Relaxed structures from a DFT study of a free-standing (100) film of 6 cation layers cut from polar orthorhombic (Pca21) ZrO2; polar axis c, 1×2 cell, bare, doped with 1 Ti for Zr per 51 Å² cell

They can include metastable forms, forms that only their symmetry keeps from distorting, and reference structures, such as a clean host or a free molecule. Many lattices were held, and may come from another functional. Learned potentials proposed many of the starting structures, and made any amorphous part.

A film (48 O, 1 Ti and 23 Zr atoms), relaxed in r2SCAN+rVV10:
72
Lattice="5.0622 0 0 0 10.1693 0 0 0 29.3" pbc="T T F"
O 2.526 2.467 6.993
O 2.537 7.565 7.002
O 0.043 0.067 7.161
O 0.048 5.16 7.151
Zr 1.331 3.753 7.928
Zr 1.335 8.84 7.939
Zr 3.79 1.267 8.076
Zr 3.798 6.353 8.077
O 4.897 2.794 8.803
O 4.915 7.871 8.824
O 2.477 5.034 9.007
O 2.472 10.121 9.028
O 2.454 2.506 9.598
O 2.472 7.589 9.61
O 4.879 0.32 9.883
O 4.885 5.397 9.872
Zr 3.766 3.771 10.538
Zr 3.78 8.856 10.551
Zr 1.354 1.242 10.807
Zr 1.344 6.334 10.802
O 0.302 2.93 11.456
O 0.318 8.029 11.471
O 2.692 5.053 11.777
O 2.708 10.139 11.797
O 2.717 2.517 12.184
O 2.731 7.606 12.207
O 0.32 0.423 12.584
O 0.306 5.506 12.56
Zr 1.359 3.773 13.175
Zr 1.391 8.861 13.199
Zr 3.761 1.25 13.476
Zr 3.769 6.332 13.486
O 4.765 3.006 14.098
O 4.844 8.051 14.13
O 2.41 5.068 14.457
O 2.424 10.146 14.49
O 2.336 2.528 14.783
O 2.441 7.609 14.841
O 4.8 0.455 15.246
O 4.807 5.541 15.241
Zr 3.689 3.814 15.8
Zr 3.806 8.86 15.862
Zr 1.385 1.209 16.128
Zr 1.343 6.391 16.158
O 0.162 2.866 16.836
O 0.431 8.182 16.799
O 2.78 0.015 17.108
O 2.65 5.091 17.108
O 2.66 2.577 17.323
O 2.831 7.651 17.52
O 0.256 5.565 17.86
O 0.45 0.486 18.022
Zr 1.285 3.797 18.429
Zr 3.868 1.536 18.628
Zr 1.577 8.962 18.567
Zr 3.784 6.363 18.889
O 4.69 3.154 19.491
O 0.063 7.953 19.54
O 2.852 0.106 19.718
O 2.262 5.162 19.682
O 2.23 2.552 19.859
O 2.621 7.739 20.218
O 4.645 5.504 20.664
O 0.208 0.55 20.931
Zr 3.227 3.96 21.156
Zr 4.108 9.051 21.224
Ti 1.951 1.067 21.305
Zr 1.194 6.565 21.262
O 2.631 9.861 22.248
O 2.662 2.416 22.298
O 2.24 5.265 22.274
O 0.151 7.864 22.307

A film (48 O, 1 Ti and 23 Zr atoms), relaxed in r2SCAN+rVV10:
72
Lattice="5.0622 0 0 0 10.1693 0 0 0 29.3" pbc="T T F"
O 2.496 2.488 6.982
O 2.491 7.567 6.987
O 0.008 0.081 7.131
O 0.005 5.164 7.142
Zr 1.296 3.766 7.918
Zr 1.292 8.852 7.916
Zr 3.759 1.278 8.055
Zr 3.755 6.362 8.064
O 4.875 2.795 8.799
O 4.87 7.883 8.795
O 2.436 5.046 9.008
O 2.44 10.131 8.995
O 2.433 2.514 9.589
O 2.43 7.598 9.598
O 4.852 0.316 9.848
O 4.847 5.407 9.863
Zr 3.738 3.781 10.532
Zr 3.742 8.866 10.529
Zr 1.314 1.253 10.781
Zr 1.315 6.337 10.794
O 0.266 2.935 11.448
O 0.269 8.022 11.445
O 2.664 5.059 11.78
O 2.664 10.145 11.762
O 2.674 2.523 12.186
O 2.675 7.605 12.203
O 0.272 0.413 12.536
O 0.272 5.503 12.558
Zr 1.334 3.782 13.179
Zr 1.331 8.866 13.177
Zr 3.733 1.25 13.45
Zr 3.726 6.329 13.474
O 4.774 2.978 14.09
O 4.774 8.056 14.088
O 2.382 10.155 14.44
O 2.373 5.068 14.475
O 2.377 2.531 14.817
O 2.377 7.607 14.851
O 4.778 0.425 15.194
O 4.767 5.527 15.234
Zr 3.715 3.796 15.839
Zr 3.737 8.868 15.831
Zr 1.338 1.241 16.086
Zr 1.329 6.332 16.146
O 0.255 2.951 16.749
O 0.284 8.06 16.763
O 2.661 5.058 17.125
O 2.685 10.161 17.053
O 2.648 2.515 17.497
O 2.67 7.596 17.567
O 0.309 0.415 17.843
O 0.262 5.488 17.889
Zr 1.295 3.779 18.506
Zr 1.325 8.9 18.525
Zr 3.76 1.251 18.711
Zr 3.732 6.315 18.823
O 4.748 2.936 19.406
O 4.889 7.927 19.478
O 2.656 10.005 19.605
O 2.414 5.013 19.731
O 2.351 2.417 20.27
O 2.498 7.552 20.386
O 0 0.262 20.474
O 4.834 5.323 20.581
Zr 3.719 3.754 21.224
Zr 3.814 8.968 21.205
Ti 1.265 1.283 21.346
Zr 1.29 6.292 21.416
O 0.082 2.525 22.082
O 2.432 0.164 22.169
O 0.019 7.743 22.165
O 2.472 4.956 22.318

A film (48 O, 1 Ti and 23 Zr atoms), relaxed in r2SCAN+rVV10:
72
Lattice="5.0622 0 0 0 10.1693 0 0 0 29.1" pbc="T T F"
O 0.002 0.042 7.008
O 2.533 2.579 7.004
O 0.004 5.123 6.987
O 2.533 7.671 6.993
Zr 3.799 1.313 7.949
Zr 1.265 3.856 7.939
Zr 3.8 6.395 7.928
Zr 1.271 8.938 7.944
O 2.533 0.042 8.892
O 0.005 2.582 8.886
O 2.54 5.124 8.866
O 5.058 7.668 8.87
O 0.005 0.037 9.628
O 2.538 2.581 9.624
O 0.013 5.119 9.602
O 2.526 7.671 9.609
Zr 1.282 1.3 10.595
Zr 3.817 3.847 10.586
Zr 1.273 6.388 10.587
Zr 3.801 8.926 10.589
O 2.551 0.039 11.606
O 0.022 2.576 11.598
O 2.564 5.133 11.568
O 5.048 7.643 11.573
O 0.024 0.034 12.227
O 2.555 2.579 12.223
O 0.025 5.112 12.198
O 2.528 7.667 12.21
Zr 3.819 1.305 13.238
Zr 1.258 3.822 13.21
Zr 3.811 6.392 13.197
Zr 1.311 8.965 13.23
O 2.501 5.126 14.194
O 0.059 7.654 14.199
O 2.599 0.009 14.259
O 0.002 2.585 14.254
O 0.061 0.054 14.848
O 2.537 2.556 14.837
O 4.999 5.145 14.814
O 2.635 7.626 14.838
Zr 3.745 3.866 15.84
Zr 1.273 6.382 15.754
Zr 3.89 8.914 15.845
Zr 1.281 1.325 15.92
O 2.284 4.956 16.768
O 0.362 7.891 16.753
O 0.019 2.69 16.859
O 2.585 10.147 16.868
O 0.09 0.134 17.523
O 2.497 2.55 17.505
O 4.893 5.291 17.49
O 2.848 7.603 17.538
Zr 1.261 3.953 18.449
Zr 1.406 8.898 18.408
Zr 3.827 1.331 18.484
Ti 3.895 6.423 18.553
O 2.61 5.322 19.335
O 5.053 7.667 19.343
O 4.959 2.723 19.432
O 2.439 0.201 19.464
O 4.922 0.219 20.236
O 2.36 2.853 20.179
O 0.034 5.23 20.152
O 2.408 7.916 20.205
Zr 1.102 1.56 21.109
Zr 3.69 4.081 21.073
Zr 1.125 6.645 21.1
Zr 3.595 9.226 21.176
O 2.459 5.381 21.994
O 4.907 7.887 22.018
O 2.367 0.317 22.113
O 4.905 2.793 22.063

A film (48 O, 1 Ti and 23 Zr atoms), relaxed in r2SCAN+rVV10:
72
Lattice="5.0622 0 0 0 10.1693 0 0 0 29.2" pbc="T T F"
O 2.448 2.531 6.975
O 2.447 7.614 6.978
O 5.019 0.113 7.113
O 5.02 5.198 7.112
Zr 1.245 3.812 7.908
Zr 1.244 8.896 7.909
Zr 3.713 1.316 8.038
Zr 3.714 6.401 8.04
O 4.84 2.818 8.792
O 4.837 7.904 8.795
O 2.401 0.003 8.979
O 2.401 5.088 8.98
O 2.395 2.554 9.587
O 2.391 7.641 9.589
O 4.822 0.333 9.823
O 4.823 5.418 9.822
Zr 3.702 3.82 10.522
Zr 3.699 8.905 10.523
Zr 1.265 1.291 10.765
Zr 1.266 6.373 10.766
O 0.212 2.952 11.448
O 0.2 8.027 11.455
O 2.611 0.017 11.742
O 2.615 5.102 11.742
O 2.629 2.566 12.192
O 2.62 7.648 12.195
O 0.206 0.42 12.512
O 0.212 5.508 12.512
Zr 1.293 3.826 13.171
Zr 1.279 8.9 13.173
Zr 3.685 1.278 13.438
Zr 3.694 6.375 13.443
O 4.782 2.956 14.109
O 4.751 8.067 14.12
O 2.326 0.029 14.415
O 2.358 5.107 14.426
O 2.37 2.567 14.84
O 2.342 7.651 14.848
O 4.72 0.43 15.182
O 4.761 5.519 15.16
Zr 3.721 3.831 15.833
Zr 3.681 8.905 15.859
Zr 1.262 1.289 16.056
Zr 1.282 6.361 16.111
O 0.241 2.956 16.772
O 0.167 8.008 16.833
O 2.496 10.151 17.034
O 2.611 5.075 17.051
O 2.639 2.491 17.546
O 2.596 7.65 17.542
O 0.071 0.376 17.803
O 0.202 5.391 17.761
Ti 3.712 1.297 18.557
Zr 1.238 3.792 18.575
Zr 3.744 6.366 18.645
Zr 1.286 9.005 18.59
O 4.764 2.604 19.371
O 5.041 7.697 19.482
O 2.776 0.057 19.567
O 2.548 5.063 19.611
O 2.303 2.591 20.27
O 0.045 5.02 20.348
O 2.541 7.625 20.274
O 0.303 10.028 20.408
Zr 3.797 3.718 21.161
Zr 1.369 6.245 21.246
Zr 3.943 8.812 21.198
Zr 1.415 1.16 21.358
O 5.021 2.407 22.086
O 2.595 4.998 22.207
O 0.062 7.51 22.153
O 2.74 10.098 22.225

A film (48 O, 1 Ti and 23 Zr atoms), relaxed in r2SCAN+rVV10:
72
Lattice="5.0622 0 0 0 10.1693 0 0 0 29.3" pbc="T T F"
O 2.48 2.533 6.991
O 2.477 7.614 6.996
O 5.054 0.123 7.137
O 5.054 5.208 7.143
Zr 1.28 3.814 7.926
Zr 1.278 8.899 7.926
Zr 3.744 1.322 8.062
Zr 3.743 6.406 8.068
O 4.863 2.836 8.804
O 4.86 7.923 8.804
O 2.427 0.007 9.005
O 2.426 5.091 9.012
O 2.421 2.559 9.599
O 2.422 7.643 9.608
O 4.841 0.355 9.853
O 4.841 5.443 9.861
Zr 3.729 3.824 10.54
Zr 3.733 8.908 10.54
Zr 1.302 1.294 10.787
Zr 1.305 6.376 10.797
O 0.251 2.971 11.455
O 0.256 8.057 11.454
O 2.652 0.018 11.772
O 2.654 5.1 11.783
O 2.656 2.564 12.199
O 2.661 7.645 12.217
O 0.257 0.445 12.54
O 0.259 5.537 12.551
Zr 1.318 3.824 13.189
Zr 1.317 8.905 13.186
Zr 3.716 1.285 13.453
Zr 3.722 6.367 13.483
O 4.764 3.004 14.091
O 4.771 8.091 14.099
O 2.367 0.019 14.456
O 2.374 5.1 14.477
O 2.372 2.558 14.837
O 2.386 7.643 14.88
O 4.762 0.461 15.196
O 4.783 5.535 15.209
Zr 3.72 3.821 15.848
Zr 3.725 8.924 15.847
Zr 1.322 1.275 16.103
Zr 1.327 6.351 16.146
O 0.265 2.968 16.735
O 0.247 8.051 16.75
O 2.637 0.011 17.082
O 2.698 5.123 17.113
O 2.648 2.522 17.539
O 2.583 7.669 17.651
O 0.22 0.3 17.824
O 0.259 5.47 17.841
Ti 1.21 8.916 18.37
Zr 1.268 3.787 18.514
Zr 3.649 1.124 18.768
Zr 3.738 6.334 18.783
O 4.863 2.748 19.399
O 0.014 7.965 19.38
O 2.295 9.922 19.616
O 2.499 4.951 19.686
O 2.48 2.347 20.286
O 4.744 0.257 20.497
O 4.956 5.241 20.457
O 2.73 7.345 20.467
Zr 3.818 3.708 21.187
Zr 1.282 1.106 21.334
Zr 3.828 8.814 21.282
Zr 1.389 6.178 21.396
O 0.076 2.546 22.134
O 0.148 7.643 22.144
O 2.554 4.857 22.309
O 2.492 10.006 22.277

A film (48 O, 1 Ti and 23 Zr atoms), relaxed in r2SCAN+rVV10:
72
Lattice="5.0622 0 0 0 10.1693 0 0 0 29.1" pbc="T T F"
O 0.033 0.025 6.999
O 2.565 2.561 6.997
O 0.035 5.103 6.98
O 2.564 7.653 6.983
Zr 3.83 1.293 7.942
Zr 1.298 3.836 7.932
Zr 3.831 6.377 7.918
Zr 1.302 8.918 7.935
O 2.561 0.026 8.884
O 0.037 2.562 8.881
O 2.571 5.107 8.857
O 0.027 7.649 8.859
O 0.03 0.022 9.62
O 2.566 2.567 9.617
O 0.041 5.103 9.597
O 2.552 7.658 9.601
Zr 1.297 1.297 10.586
Zr 3.834 3.845 10.581
Zr 1.289 6.386 10.579
Zr 3.815 8.924 10.583
O 2.558 0.03 11.6
O 0.035 2.567 11.594
O 2.575 5.125 11.561
O 5.055 7.631 11.563
O 0.029 0.024 12.221
O 2.566 2.571 12.218
O 0.033 5.102 12.196
O 2.533 7.658 12.203
Zr 3.83 1.298 13.237
Zr 1.269 3.812 13.204
Zr 3.82 6.385 13.19
Zr 1.321 8.96 13.225
O 2.501 5.125 14.189
O 0.064 7.653 14.189
O 2.606 0.005 14.254
O 0.008 2.584 14.252
O 0.064 0.054 14.846
O 2.54 2.554 14.838
O 4.995 5.147 14.813
O 2.639 7.625 14.832
Zr 1.273 6.386 15.747
Zr 3.739 3.874 15.84
Zr 3.888 8.917 15.843
Zr 1.275 1.332 15.921
O 0.362 7.893 16.744
O 2.268 4.951 16.764
O 0.004 2.688 16.86
O 2.581 10.148 16.865
O 0.082 0.134 17.526
O 2.479 2.547 17.511
O 4.875 5.289 17.492
O 2.847 7.602 17.535
Zr 1.245 3.951 18.449
Zr 1.404 8.895 18.4
Zr 3.816 1.329 18.485
Ti 3.885 6.42 18.562
O 2.584 5.329 19.334
O 5.046 7.675 19.335
O 4.932 2.736 19.433
O 2.416 0.206 19.465
O 4.887 0.242 20.247
O 2.328 2.87 20.186
O 5.06 5.251 20.157
O 2.394 7.924 20.206
Zr 1.063 1.587 21.116
Zr 3.652 4.106 21.078
Zr 1.091 6.669 21.1
Zr 3.556 9.252 21.183
O 2.423 5.402 21.997
O 4.877 7.912 22.017
O 2.327 0.339 22.12
O 4.869 2.818 22.07

A film (48 O, 1 Ti and 23 Zr atoms), relaxed in r2SCAN+rVV10:
72
Lattice="5.0622 0 0 0 10.1693 0 0 0 29" pbc="T T F"
O 5.061 0.099 6.978
O 2.51 2.591 6.977
O 5.029 5.142 6.996
O 2.537 7.713 6.998
Zr 3.786 1.346 7.946
Zr 1.244 3.863 7.903
Zr 1.263 8.997 7.906
Zr 3.784 6.429 7.954
O 2.467 5.149 8.847
O 0.04 7.706 8.847
O 2.547 0.04 8.878
O 5.036 2.642 8.882
O 5.059 0.105 9.594
O 2.523 2.577 9.595
O 4.956 5.218 9.628
O 2.613 7.639 9.631
Zr 1.249 6.434 10.542
Zr 1.249 1.352 10.626
Zr 3.728 3.894 10.576
Zr 3.834 8.974 10.574
O 2.29 4.999 11.528
O 0.211 7.87 11.53
O 0.016 2.725 11.584
O 2.485 10.144 11.582
O 0.003 0.143 12.19
O 2.498 2.559 12.192
O 4.878 5.284 12.255
O 2.688 7.589 12.259
Zr 3.785 1.354 13.193
Zr 1.245 3.947 13.193
Ti 3.787 6.439 13.217
Zr 1.262 8.93 13.191
O 2.658 5.281 14.146
O 4.907 7.603 14.149
O 2.514 0.141 14.206
O 5.046 2.574 14.208
O 2.47 2.732 14.785
O 0.176 5.029 14.829
O 2.325 7.858 14.832
O 0.029 10.155 14.783
Zr 1.251 1.356 15.769
Zr 3.823 3.899 15.803
Zr 1.25 6.443 15.835
Zr 3.742 8.984 15.803
O 2.515 0.106 16.816
O 5.061 2.618 16.816
O 2.568 5.196 16.793
O 5.002 7.696 16.796
O 5.038 0.085 17.419
O 2.536 2.642 17.421
O 0.013 5.18 17.445
O 2.492 7.715 17.447
Zr 3.785 1.359 18.426
Zr 1.264 3.886 18.43
Zr 3.783 6.443 18.431
Zr 1.242 9.001 18.434
O 2.505 0.102 19.406
O 5.034 2.648 19.406
O 2.498 5.186 19.4
O 5.034 7.735 19.401
O 5.033 0.109 20.135
O 2.498 2.649 20.135
O 5.02 5.2 20.149
O 2.503 7.731 20.15
Zr 1.233 1.38 21.081
Zr 3.763 3.922 21.081
Zr 1.232 6.464 21.082
Zr 3.765 9.008 21.08
O 2.501 0.112 22.022
O 5.029 2.648 22.022
O 2.494 5.187 22.022
O 5.033 7.741 22.023

A film (48 O, 1 Ti and 23 Zr atoms), relaxed in r2SCAN+rVV10:
72
Lattice="5.0622 0 0 0 10.1693 0 0 0 29.5" pbc="T T F"
O 2.65 1.737 7.013
O 2.672 6.83 7.027
O 0.194 4.485 7.201
O 0.135 9.508 7.223
Zr 1.428 3.016 7.923
Zr 1.404 8.065 7.935
Zr 3.893 0.563 8.123
Zr 3.927 5.66 8.133
O 2.697 4.224 8.802
O 2.607 9.331 8.82
O 5.052 2.066 8.999
O 5.019 7.196 9.083
O 2.527 1.796 9.663
O 2.487 6.861 9.66
O 4.918 4.766 9.936
O 4.812 9.87 9.995
Zr 3.696 3.234 10.577
Zr 3.598 8.315 10.576
Zr 1.104 0.909 10.834
Zr 1.103 5.978 10.924
O 2.414 4.487 11.493
O 2.265 9.54 11.483
O 0.262 2.565 11.663
O 5.06 7.548 11.863
O 2.533 7.174 12.303
O 2.807 2.038 12.359
O 0.123 0.173 12.746
O 0.216 5.099 12.689
Zr 1.486 3.478 13.21
Zr 1.416 8.679 13.247
Zr 3.971 6.337 13.577
Ti 3.966 1.187 13.679
O 2.675 4.848 14.146
O 2.721 9.985 14.112
O 4.973 2.721 14.452
O 5.008 7.903 14.548
O 2.448 2.422 14.949
O 2.454 7.553 14.935
O 4.79 0.396 15.358
O 4.833 5.465 15.36
Zr 3.543 3.94 15.886
Zr 3.553 9.032 15.92
Zr 1.008 1.669 16.245
Zr 1.024 6.748 16.265
O 2.268 0.131 16.811
O 2.31 5.231 16.83
O 5.002 3.186 17.188
O 4.995 8.262 17.218
O 2.476 2.802 17.646
O 2.476 7.893 17.657
O 0.119 0.759 18.028
O 0.142 5.851 18.04
Zr 1.411 4.343 18.608
Zr 1.397 9.433 18.612
Zr 3.922 2.027 18.933
Zr 3.925 7.109 18.942
O 2.664 0.515 19.541
O 2.668 5.598 19.55
O 5.054 3.48 19.842
O 5.051 8.565 19.854
O 2.512 3.184 20.432
O 2.509 8.269 20.44
O 4.888 1.036 20.707
O 4.887 6.123 20.718
Zr 3.626 4.705 21.376
Zr 3.628 9.788 21.374
Zr 1.067 2.28 21.566
Zr 1.067 7.367 21.577
O 2.316 0.822 22.29
O 2.316 5.905 22.297
O 4.879 3.528 22.479
O 4.877 8.618 22.487

A film (48 O, 1 Ti and 23 Zr atoms), relaxed in r2SCAN+rVV10:
72
Lattice="5.0622 0 0 0 10.1693 0 0 0 29.1" pbc="T T F"
O 5.05 0.115 7.024
O 2.503 2.609 7.022
O 5.024 5.164 7.044
O 2.532 7.733 7.042
Zr 1.239 3.881 7.949
Zr 1.257 9.013 7.948
Zr 3.778 1.362 7.992
Zr 3.778 6.448 8.002
O 2.526 0.066 8.926
O 5.023 2.665 8.923
O 2.458 5.172 8.894
O 0.033 7.727 8.894
O 5.039 0.131 9.642
O 2.511 2.601 9.642
O 4.947 5.239 9.678
O 2.605 7.662 9.675
Zr 3.727 3.906 10.625
Zr 1.249 6.447 10.588
Zr 3.831 8.988 10.625
Zr 1.249 1.361 10.67
O 0.015 2.735 11.629
O 2.291 5.014 11.579
O 0.204 7.879 11.577
O 2.481 10.158 11.63
O 5.06 0.15 12.242
O 2.498 2.571 12.241
O 4.876 5.29 12.309
O 2.679 7.6 12.305
Zr 3.777 1.36 13.243
Zr 1.241 3.953 13.243
Zr 1.251 8.935 13.243
Ti 3.775 6.444 13.261
O 2.657 5.283 14.199
O 4.897 7.603 14.195
O 2.511 0.141 14.255
O 5.05 2.572 14.255
O 2.473 2.729 14.836
O 0.026 10.152 14.836
O 0.179 5.024 14.886
O 2.316 7.858 14.882
Zr 1.251 1.355 15.819
Zr 3.823 3.897 15.856
Zr 1.251 6.439 15.89
Zr 3.739 8.98 15.854
O 2.566 5.189 16.849
O 4.996 7.688 16.846
O 2.507 0.098 16.867
O 5.055 2.61 16.868
O 5.032 0.075 17.473
O 2.531 2.633 17.473
O 0.012 5.171 17.503
O 2.487 7.706 17.5
Zr 3.783 1.355 18.479
Zr 1.263 3.882 18.487
Zr 3.782 6.44 18.486
Zr 1.24 8.998 18.485
O 2.517 0.083 19.459
O 5.046 2.629 19.46
O 2.514 5.166 19.457
O 5.05 7.715 19.455
O 5.049 0.086 20.187
O 2.514 2.626 20.188
O 5.04 5.175 20.205
O 2.524 7.705 20.203
Zr 1.252 1.354 21.134
Zr 3.782 3.896 21.134
Zr 1.253 6.439 21.136
Zr 3.785 8.982 21.133
O 2.519 0.087 22.075
O 5.047 2.623 22.076
O 2.514 5.162 22.078
O 5.053 7.717 22.077
